Relaxed structures from a DFT study of Li on Pt's site in Pt (Fm-3m)

They can include metastable forms and reference structures, such as a clean host or a free molecule. Learned potentials proposed many of the starting structures, and made any amorphous part.

A periodic cell (LiPt107, net moment 24.4 μB), relaxed in r2SCAN:
108
Lattice="0 0 11.821 11.821 0 0 0 11.821 0" pbc="T T T"
Pt 3.945 0 0
Li 7.881 0 0
Pt 11.817 0 0
Pt 5.945 1.936 0
Pt 9.816 1.936 0
Pt 1.97 1.972 0
Pt 7.881 3.936 0
Pt 0.012 3.952 0
Pt 3.929 3.952 0
Pt 1.97 5.91 0
Pt 5.908 5.91 0
Pt 9.853 5.91 0
Pt 0.012 7.869 0
Pt 3.929 7.869 0
Pt 7.881 7.885 0
Pt 1.97 9.849 0
Pt 5.945 9.885 0
Pt 9.816 9.885 0
Pt 5.945 0 1.936
Pt 9.816 0 1.936
Pt 7.881 1.936 1.936
Pt 7.881 9.885 1.936
Pt 1.97 0 1.972
Pt 3.957 1.957 1.957
Pt 11.804 1.957 1.957
Pt 1.97 3.935 1.975
Pt 5.923 3.924 1.957
Pt 9.838 3.924 1.957
Pt 3.946 5.91 1.975
Pt 7.881 5.91 1.972
Pt 11.815 5.91 1.975
Pt 1.97 7.886 1.975
Pt 5.923 7.897 1.957
Pt 9.838 7.897 1.957
Pt 3.957 9.864 1.957
Pt 11.804 9.864 1.957
Pt 7.881 0 3.936
Pt 1.97 1.975 3.935
Pt 5.923 1.957 3.924
Pt 9.838 1.957 3.924
Pt 3.95 3.931 3.931
Pt 11.811 3.931 3.931
Pt 1.97 5.91 3.94
Pt 5.906 5.91 3.935
Pt 9.856 5.91 3.935
Pt 3.95 7.89 3.931
Pt 11.811 7.89 3.931
Pt 1.97 9.846 3.935
Pt 5.923 9.864 3.924
Pt 9.838 9.864 3.924
Pt 0.012 0 3.952
Pt 3.929 0 3.952
Pt 7.881 3.952 3.952
Pt 7.881 7.869 3.952
Pt 1.97 0 5.91
Pt 5.908 0 5.91
Pt 9.853 0 5.91
Pt 3.946 1.975 5.91
Pt 7.881 1.972 5.91
Pt 11.815 1.975 5.91
Pt 1.97 3.94 5.91
Pt 5.906 3.935 5.91
Pt 9.856 3.935 5.91
Pt 0 5.91 5.91
Pt 3.941 5.91 5.91
Pt 7.881 5.91 5.91
Pt 1.97 7.881 5.91
Pt 5.906 7.886 5.91
Pt 9.856 7.886 5.91
Pt 3.946 9.846 5.91
Pt 7.881 9.849 5.91
Pt 11.815 9.846 5.91
Pt 0.012 0 7.869
Pt 3.929 0 7.869
Pt 7.881 0 7.885
Pt 1.97 1.975 7.886
Pt 5.923 1.957 7.897
Pt 9.838 1.957 7.897
Pt 3.95 3.931 7.89
Pt 11.811 3.931 7.89
Pt 7.881 3.952 7.869
Pt 1.97 5.91 7.881
Pt 5.906 5.91 7.886
Pt 9.856 5.91 7.886
Pt 3.95 7.89 7.89
Pt 7.881 7.869 7.869
Pt 11.811 7.89 7.89
Pt 1.97 9.846 7.886
Pt 5.923 9.864 7.897
Pt 9.838 9.864 7.897
Pt 1.97 0 9.849
Pt 1.97 3.935 9.846
Pt 3.946 5.91 9.846
Pt 7.881 5.91 9.849
Pt 11.815 5.91 9.846
Pt 1.97 7.886 9.846
Pt 5.945 0 9.885
Pt 9.816 0 9.885
Pt 7.881 1.936 9.885
Pt 3.957 1.957 9.864
Pt 11.804 1.957 9.864
Pt 5.923 3.924 9.864
Pt 9.838 3.924 9.864
Pt 5.923 7.897 9.864
Pt 9.838 7.897 9.864
Pt 3.957 9.864 9.864
Pt 7.881 9.885 9.885
Pt 11.804 9.864 9.864
